Relaxed structures: amorphous Zr85La15 oxynitride with 20% N

A learned potential made each cell by melting and quenching, and DFT then relaxed it at 0 K.

A cell of the glass, with its volume free (La5N13O52Zr32), relaxed in r2SCAN+rVV10:
102
Lattice="11.0806 0 0 0 11.0806 0 0 0 11.0806" pbc="T T T"
Zr 2.062 6.146 0.079
O 1.071 7.869 0.07
O 3.514 4.365 0.264
O 8.499 2.232 0.394
N 5.808 10.477 0.549
O 7.18 4.819 0.721
O 3.192 1.157 0.812
O 8.472 10.524 0.845
O 0.432 10.672 0.921
O 7.755 7.747 1.199
Zr 6.989 0.846 1.312
O 9.696 5.53 1.346
O 4.873 6.213 1.627
La 10.21 8.92 1.597
O 1.298 3.147 1.707
Zr 2.394 10.531 1.676
Zr 8.65 3.67 2.038
N 1.956 6.247 2.203
O 6.813 2.707 2.499
O 9.49 1.805 2.621
La 3.343 4.393 2.688
Zr 11.079 5.741 2.772
La 6.705 6.617 2.911
N 3.873 9.652 2.949
O 1.171 9.073 3.028
O 6.891 0.136 3.292
Zr 0.38 2.261 3.35
O 1.774 0.572 3.488
Zr 2.864 7.888 3.596
N 10.455 4.076 3.66
O 7.886 4.763 3.652
O 10.026 6.944 3.948
Zr 5.613 9.722 4.019
O 9.765 9.84 3.966
O 5.162 4.856 4.062
O 7.348 8.596 4.06
Zr 8.83 0.613 4.196
N 2.062 3.224 4.363
O 4.867 7.605 4.375
Zr 6.451 3.273 4.455
Zr 0.648 10.262 4.792
O 4.983 1.992 4.924
N 10.683 1.065 5.008
Zr 3.023 1.548 4.985
O 8.329 2.696 5.072
N 2.556 6.223 5.128
Zr 8.929 8.267 5.228
Zr 9.333 4.826 5.291
O 2.308 8.91 5.36
Zr 4.635 5.977 5.716
O 8.192 6.414 5.851
O 5.307 10.082 5.956
O 8.019 0.334 6.063
Zr 1.907 4.26 6.183
O 10.854 8.713 6.218
O 2 0.087 6.255
O 6.261 4.401 6.301
O 0.131 5.605 6.375
Zr 1.435 7.426 6.569
N 2.814 2.427 6.75
Zr 9.152 1.977 6.951
O 8.246 8.908 7.023
O 5.795 6.901 7.147
Zr 3.593 10.102 7.094
N 9.027 4.117 7.241
O 3.588 4.956 7.174
La 4.855 2.892 7.741
O 0.705 3.506 7.746
Zr 7.367 5.603 7.693
Zr 6.962 10.711 7.718
O 10.605 1.027 7.893
N 2.989 8.278 7.873
O 5.051 0.565 7.984
Zr 1.527 1.497 8.087
N 7.753 1.571 8.443
Zr 10.674 5.043 8.517
O 9.028 6.562 8.536
O 0.505 7.187 8.474
Zr 9.723 8.544 8.458
Zr 4.942 7.701 8.806
O 2.642 10.83 8.787
O 6.193 4.403 9.109
N 5.573 9.548 9.1
O 0.08 9.82 9.111
O 8.291 10.041 9.229
O 3.31 2.162 9.388
Zr 1.801 8.977 9.589
Zr 7.498 2.973 9.889
O 9.095 4.472 9.889
O 0.739 1.881 10.009
N 6.586 6.922 9.951
Zr 4.473 0.225 10.187
O 0.942 4.822 10.199
O 3.743 6.728 10.166
La 9.996 0.538 10.292
O 9.413 8.125 10.486
O 5.926 1.895 10.699
Zr 8.487 6.296 10.769
Zr 7.138 9.166 10.789
Zr 2.193 2.752 10.99
Zr 5.333 5.446 10.975
O 3.118 9.731 10.997

A cell of the glass, with its volume free (La6N12O49Zr29), relaxed in r2SCAN+rVV10:
96
Lattice="10.9885 0 0 0 10.9885 0 0 0 10.9885" pbc="T T T"
O 9.317 0.282 0.061
O 4.75 8.877 0.184
Zr 7.733 6.635 0.395
O 1.739 10.47 0.352
Zr 4.671 1.977 0.564
Zr 0.554 2.914 0.752
N 3.707 5.485 0.913
O 6.636 0.748 1.047
O 2.709 2.814 1.116
O 0.599 6.632 1.144
Zr 0.9 8.613 1.055
O 9.357 2.54 1.217
O 8.981 5.388 1.522
Zr 4.374 7.519 1.644
O 4.009 0.445 1.907
N 6.382 6.884 1.972
O 0.529 1.264 2.075
Zr 9.567 0.403 2.218
La 7.419 3.631 2.238
N 2.62 8.81 2.303
Zr 2.125 10.98 2.427
O 0.775 4.186 2.508
N 5.081 2.985 2.567
N 10.914 9.75 2.552
Zr 3.418 4.033 2.7
Zr 10.563 5.824 2.676
Zr 5.83 0.164 2.846
O 5.332 9.201 2.985
N 8.238 10.024 3.396
O 3.686 6.631 3.525
O 8.893 7.194 3.479
Zr 6.969 8.174 3.476
O 7.127 1.59 3.721
O 9.605 1.474 4.032
O 2.431 2.333 3.963
O 0.575 7.237 3.951
Zr 9.986 8.852 4.228
Zr 2.422 8.267 4.306
O 4.856 0.891 4.518
O 7.191 4.255 4.521
O 2.249 10.444 4.473
O 10.192 5.045 4.622
La 0.221 2.86 4.737
O 4.278 4.25 4.793
Zr 5.739 2.755 4.894
Zr 8.103 0.456 5.214
Zr 8.266 5.86 5.177
N 6.552 7.041 5.218
Zr 4.546 6.164 5.335
Zr 3.039 1.144 5.407
O 3.995 8.324 5.614
O 9.866 10.349 5.636
O 6.744 10.056 5.664
O 2.394 6.216 5.888
O 9.661 7.47 5.938
Zr 0.358 6.259 6.078
O 1.13 8.614 6.111
O 6.93 1.893 6.365
N 1.3 1.414 6.522
O 4.194 2.202 6.768
Zr 5.704 8.761 6.779
Zr 0.606 10.505 6.835
O 0.292 4.266 7.002
O 8.535 5.342 7.081
O 4.995 6.689 7.332
La 2.778 7.598 7.882
Zr 6.884 6.027 8.132
O 0.282 6.636 8.102
O 7.224 8.211 8.081
Zr 5.721 2.245 8.158
N 5.979 4.222 8.212
O 10.11 10.58 8.233
N 4.514 9.379 8.321
La 2.054 3.034 8.383
La 9.543 8.189 8.533
O 1.701 10.128 8.584
Zr 10.102 4.709 8.737
O 7.081 0.977 9.072
O 3.118 5.348 9.088
O 9.17 3.024 9.197
O 8.716 6.045 9.515
O 4.095 2.836 9.616
Zr 3.359 9.894 9.993
Zr 0.071 10.898 9.974
O 0.941 1.745 10.07
Zr 4.931 4.695 10.084
O 6.152 6.332 10.059
La 6.56 9.856 10.079
O 4.556 0.451 10.183
N 0.602 4.393 10.19
O 2.361 7.846 10.384
O 10.781 8.93 10.376
Zr 8.091 2.011 10.489
Zr 2.029 5.851 10.74
O 8.191 8.423 10.914
N 6.388 3.28 10.983

A cell of the glass, with its volume free (La5N13O50Zr31), relaxed in r2SCAN+rVV10:
99
Lattice="11.0847 0 0 0 11.0847 0 0 0 11.0847" pbc="T T T"
N 10.612 5.321 0.058
N 0.654 7.839 0.174
Zr 3.216 1.84 0.399
Zr 0.48 3.608 0.651
Zr 5.973 5.078 0.88
O 9.842 10.89 0.859
O 8.985 8.202 0.991
O 3.819 8.412 1.003
Zr 7.818 9.78 1.287
O 7.559 0.966 1.445
Zr 0.511 0.669 1.601
O 10.017 2.355 1.616
O 4.48 3.012 1.619
Zr 10.295 6.758 1.575
Zr 1.9 8.485 1.6
O 4.185 5.761 1.761
O 5.943 9.451 1.927
O 2.013 10.461 1.943
O 1.851 2.372 2.086
O 6.611 6.649 2.151
O 6.739 4.057 2.503
Zr 2.879 4.305 2.459
N 0.836 5.014 2.508
Zr 4.883 7.599 2.729
O 9.208 5.664 2.926
N 0.192 8.153 2.973
Zr 8.812 1.201 3.087
O 2.808 7.753 3.356
N 8.244 10.236 3.356
N 10.885 0.29 3.543
Zr 5.424 2.728 3.519
O 4.633 0.76 3.666
Zr 7.286 5.679 3.934
Zr 10.545 4.421 3.992
Zr 10.048 9.539 4.106
Zr 6.307 10.664 4.063
N 3.803 3.86 4.205
O 4.936 9.049 4.333
La 2.914 10.341 4.289
N 7.153 1.561 4.352
O 9.607 2.572 4.427
N 5.359 6.435 4.55
Zr 1.183 7.266 4.636
O 0.935 3.203 5.011
O 7.798 7.404 5.067
O 6.331 4.001 5.152
O 8.788 4.812 5.313
Zr 0.194 1.275 5.397
O 0.241 5.643 5.454
N 10.841 8.328 5.576
Zr 7.992 2.952 5.741
Zr 4.534 4.944 5.844
Zr 6.033 7.951 5.922
O 6.498 10.058 5.962
O 9.969 10.886 5.978
N 1.751 0.129 6.116
O 2.421 8.334 6.082
Zr 0.906 4.078 6.866
La 9.348 6.889 6.949
O 2.677 5.121 6.958
Zr 0.466 9.628 7.013
O 10.638 2.394 7.115
N 4.901 6.676 7.314
O 7.597 2.155 7.489
O 4.824 3.641 7.506
O 7.186 7.98 7.734
La 7.743 10.65 7.815
Zr 3.103 7.593 7.904
O 9.666 9.233 7.881
O 7.77 5.135 8.124
O 10.849 5.059 8.216
O 1.859 2.887 8.328
O 0.994 7.997 8.329
La 3.363 0.414 8.417
O 5.66 0.717 8.48
Zr 6.076 2.657 8.796
O 3.915 9.197 8.836
O 0.853 10.798 8.766
Zr 6.351 6.483 8.885
Zr 0.141 1.6 8.971
Zr 3.38 4.276 9.032
O 9.621 6.935 9.348
O 9.377 0.614 9.401
O 2.646 6.179 9.367
O 4.09 2.392 9.728
Zr 9.027 4.86 9.739
Zr 0.614 6.456 9.725
O 5.235 4.727 9.899
O 10.121 3.028 10.114
La 10.172 9.267 10.063
O 7.433 2.951 10.316
O 5.646 7.502 10.414
O 7.068 10.026 10.468
N 1.17 1.541 10.843
O 7.557 5.641 10.819
Zr 5.044 9.378 10.755
O 3.889 0.033 10.855
Zr 8.771 1.642 11.027
O 2.395 4.001 11.064

A cell of the glass, with its volume free (La6N12O51Zr30), relaxed in r2SCAN+rVV10:
99
Lattice="11.0262 0 0 0 11.0262 0 0 0 11.0262" pbc="T T T"
Zr 4.339 2.987 0.003
O 10.479 1.924 0.147
O 8.838 4.694 0.113
O 0.354 4.853 0.072
O 2.203 10.381 0.15
O 4.561 0.681 0.292
N 1.985 7.566 0.34
O 2.413 2.072 0.364
Zr 5.544 5.996 0.413
Zr 3.656 8.655 0.394
Zr 8.213 8.714 0.355
Zr 7.438 3.212 0.454
O 6.612 10.029 0.6
O 9.767 10.158 0.668
O 3.877 4.762 0.988
O 5.791 2.604 1.368
O 4.784 7.467 1.709
Zr 2.742 0.509 1.82
Zr 10.138 4.395 1.845
Zr 10.291 0.758 1.945
O 8.359 3.169 2.245
O 6.56 5.683 2.18
O 7.889 8.239 2.278
O 3.529 9.717 2.285
La 6.107 0.302 2.423
O 0.554 5.568 2.746
O 10.92 2.766 2.77
N 1.066 0.406 2.99
La 2.856 5.492 2.954
O 9.069 5.522 3.117
N 8.718 0.447 3.245
O 4.062 1.148 3.2
Zr 6.081 7.377 3.38
O 10.628 8.704 3.448
O 5.453 3.645 3.805
Zr 7.333 4.41 3.762
Zr 8.719 9.401 3.892
O 2.7 3.43 4.095
Zr 10.429 6.737 4.058
La 1.989 9.198 4.09
O 6.442 9.364 4.062
O 4.2 6.924 4.334
Zr 1.023 2.268 4.447
Zr 4.444 2.353 4.764
N 6.61 6.044 4.949
O 1.251 7.085 4.92
O 8.749 7.67 4.944
O 6.248 1.117 5.037
Zr 8.499 1.342 5.17
N 8.347 3.517 5.344
O 10.561 1.4 5.684
N 8.436 10.388 5.805
O 2.337 1.456 5.902
O 0.636 3.71 5.924
O 4.152 9.993 5.932
O 10.118 5.821 5.979
Zr 6.174 10.192 6.068
Zr 4.733 5.958 6.17
O 1.361 9.543 6.251
O 4.694 3.713 6.449
Zr 7.943 6.524 6.494
O 2.714 5.733 6.719
Zr 9.819 3.802 6.771
Zr 0.812 6.788 6.925
N 7.065 8.34 7.084
Zr 0.847 0.305 7.158
La 2.511 3.534 7.331
O 4.474 7.605 7.3
O 8.569 2.157 7.504
Zr 3.187 9.155 7.518
O 6.22 5.778 7.648
Zr 8.835 9.44 7.622
O 10.098 7.878 7.656
O 6.423 0.262 7.761
La 6.489 3.236 7.993
O 8.704 5.135 8.056
N 10.222 10.861 8.417
O 0.592 5.501 8.539
O 1.882 7.708 8.454
N 1.953 10.369 8.566
O 1.567 1.803 8.724
Zr 5.9 7.875 8.821
O 10.42 3.265 8.883
O 4.541 2.015 9.126
Zr 9.4 1.498 9.272
N 4.523 9.694 9.289
O 7.632 9.507 9.407
Zr 3.092 0.51 9.68
O 2.74 4.121 9.708
Zr 9.854 5.659 9.673
Zr 6.185 0.02 9.804
Zr 2.388 6.232 9.908
N 4.304 6.964 10.047
N 7.536 1.683 10.14
La 0.435 9.179 10.085
Zr 0.972 3.107 10.268
O 5.979 4.205 10.307
O 6.979 7.165 10.495
O 9.738 7.494 10.483

A cell of the glass, with its volume free (La5N13O50Zr31), relaxed in r2SCAN+rVV10:
99
Lattice="10.933 0 0 0 10.933 0 0 0 10.933" pbc="T T T"
Zr 3.796 2.511 0.252
Zr 7.167 2.619 0.449
O 7.324 7.506 0.367
O 3.721 7.065 0.508
O 0.584 8.731 0.541
La 9.768 6.571 0.768
La 2.987 9.324 0.866
O 5.406 3.629 0.964
O 10.448 4.306 1.007
O 2.023 3.147 1.167
Zr 10.546 10.471 1.206
Zr 7.01 9.23 1.376
O 7.974 3.916 1.706
O 5.168 10.145 1.82
N 10.014 1.611 2.017
O 3.8 1.677 2.118
La 6.458 5.697 2.092
O 6.922 1.358 2.152
La 2.265 5.572 2.194
O 0.427 6.882 2.333
N 8.779 9.805 2.35
O 1.371 10.702 2.505
Zr 9.726 3.526 2.751
O 8.758 6.322 2.8
Zr 1.926 2.053 3.059
O 0.808 3.848 3.137
N 6.286 8.013 3.148
O 3.049 8.298 3.077
Zr 5.256 0.688 3.244
O 4.38 5.646 3.257
Zr 8.545 0.662 3.383
Zr 10.328 6.738 4.009
Zr 1.964 9.712 4.225
Zr 4.551 7.491 4.288
O 3.347 0.35 4.378
N 6.77 10.86 4.476
O 0.389 1.934 4.586
O 8.328 2.521 4.565
N 2.872 3.173 4.567
O 9.888 4.792 4.575
O 6.562 4.916 4.643
O 1.349 5.868 4.553
Zr 7.305 8.842 4.714
O 0.616 8.246 4.83
O 5.387 2.046 5.117
Zr 4.595 4.273 5.138
Zr 0.869 3.94 5.289
O 9.045 7.865 5.271
O 9.196 10.905 5.397
O 3.177 8.646 5.585
Zr 8.162 4.359 5.714
O 3.91 6.062 5.718
O 0.898 10.503 5.773
N 5.868 8.247 5.989
Zr 7.212 1.305 6.115
Zr 3.522 1.566 6.154
Zr 1.961 6.962 6.241
Zr 10.725 1.259 6.414
Zr 10.313 9.134 6.357
O 10.129 3.279 6.554
N 1.405 5.091 7.038
N 7.093 3.269 7.107
N 1.692 1.93 7.184
N 4.114 3.415 7.15
Zr 4.406 8.932 7.256
O 8.856 5.399 7.525
N 0.423 7.755 7.486
O 8.952 1.372 7.572
N 3.855 0.068 7.675
O 6.723 0.261 7.827
O 3.239 7.416 7.901
O 8.743 9.198 7.866
Zr 2.27 3.656 8.245
O 0.002 10.622 8.185
Zr 10.824 5.776 8.351
Zr 8.904 3.28 8.508
Zr 5.643 3.917 8.589
O 5.505 5.921 8.765
La 7.39 7.332 8.766
Zr 2.006 0.425 8.889
Zr 8.544 10.889 9.043
O 5.338 8.928 9.098
N 10.817 3.81 9.193
Zr 5.32 0.069 9.344
Zr 0.163 8.813 9.412
O 9.723 7.14 9.502
O 2.119 9.401 9.458
Zr 3.516 6.392 9.622
O 5.575 2.141 9.828
O 2.129 2.31 9.787
O 7.453 4.094 9.783
O 3.707 4.301 9.759
O 1.484 6.159 9.774
O 8.878 1.896 10.153
O 9.503 9.79 10.448
O 3.648 0.449 10.501
O 7.01 10.643 10.522
O 0.603 0.614 10.701
Zr 0.23 2.684 10.901

A cell of the glass, with its volume free (La5N13O52Zr32), relaxed in r2SCAN+rVV10:
102
Lattice="11.1183 0 0 0 11.1183 0 0 0 11.1183" pbc="T T T"
Zr 9.063 2.047 0.091
Zr 4.689 5.779 0.06
Zr 10.101 7.356 0.057
O 10.38 9.41 0.147
O 9.839 5.226 0.209
O 7.668 9.845 0.327
Zr 0.811 4.498 0.364
La 1.88 9.339 0.486
O 2.615 5.662 0.61
Zr 6.939 7.761 0.647
Zr 5.809 10.974 0.568
Zr 2.603 1.723 0.794
N 7.164 5.789 0.807
O 4.911 7.595 1.129
Zr 5.664 2.975 1.235
O 7.786 3.262 1.545
Zr 9.25 9.924 1.787
O 1.794 0.218 1.87
O 9.142 0.884 1.881
O 1.407 3.165 1.95
N 9.194 7.582 1.946
Zr 8.68 5.334 2.045
O 4.394 10.523 1.957
N 4.767 4.733 2.051
O 4.011 2.158 2.216
O 6.38 1.096 2.444
N 0.367 5.57 2.414
O 2.236 7.739 2.549
O 6.88 8.797 2.515
Zr 2.802 5.689 2.579
O 0.102 9.363 2.62
O 9.462 3.688 3.312
Zr 0.269 7.417 3.349
La 4.589 8.685 3.296
Zr 8.064 2.068 3.351
Zr 4.536 0.875 3.704
Zr 0.37 3.718 3.662
O 7.431 6.14 3.742
Zr 1.256 10.748 3.664
Zr 5.711 5.072 3.94
O 8.952 10.065 3.942
O 4.169 6.549 3.975
O 6.451 3.199 4.084
Zr 7.991 8.187 4.105
O 2.198 4.734 4.298
N 0.233 1.235 4.365
N 3.139 10.491 4.624
O 9.814 7.38 4.759
O 3.679 2.248 4.867
O 1.332 7.352 5.197
O 6.422 8.922 5.154
O 5.812 0.8 5.347
O 8.567 1.633 5.348
O 0.526 9.867 5.51
Zr 9.961 0.078 5.567
O 0.217 3.788 5.709
N 4.802 4.786 5.834
Zr 3.157 5.996 5.753
La 1.826 1.933 6.136
Zr 5.246 2.813 6.215
Zr 10.79 8.073 6.459
Zr 2.542 9.589 6.514
Zr 6.275 10.357 6.616
O 9.303 9.459 6.765
O 3.631 7.736 6.949
O 2.143 5.29 7.325
O 10.321 1.017 7.366
Zr 8.515 2.413 7.358
O 4.406 10.185 7.43
N 6.73 3.272 7.521
O 2.024 0.118 7.647
Zr 0.112 4.558 7.562
O 9.28 4.255 7.671
O 1.167 8.643 7.745
O 10.835 6.603 7.831
O 7.334 0.518 7.877
O 6.653 8.872 7.973
N 4.164 2.225 8.05
N 1.222 2.871 8.234
Zr 4.845 8.257 8.718
Zr 2.976 3.913 8.875
Zr 1.805 6.993 8.876
Zr 3.662 0.304 9.137
La 8.557 9.887 9.128
Zr 0.444 1.241 9.2
Zr 6.075 2.342 9.338
O 3.642 5.957 9.278
La 7.748 5.26 9.421
O 1.005 5.1 9.52
O 8.265 2.924 9.551
O 3.027 8.61 9.594
O 5.937 7.035 9.908
O 9.735 0.595 9.995
O 8.531 7.564 10.006
O 5.14 10.009 9.993
N 1.978 0.376 10.307
N 5.578 3.998 10.395
O 0.897 7.412 10.642
O 2.549 3.374 10.716
N 4.558 1.38 10.83
O 11.026 2.648 10.83
O 7.06 1.326 10.955
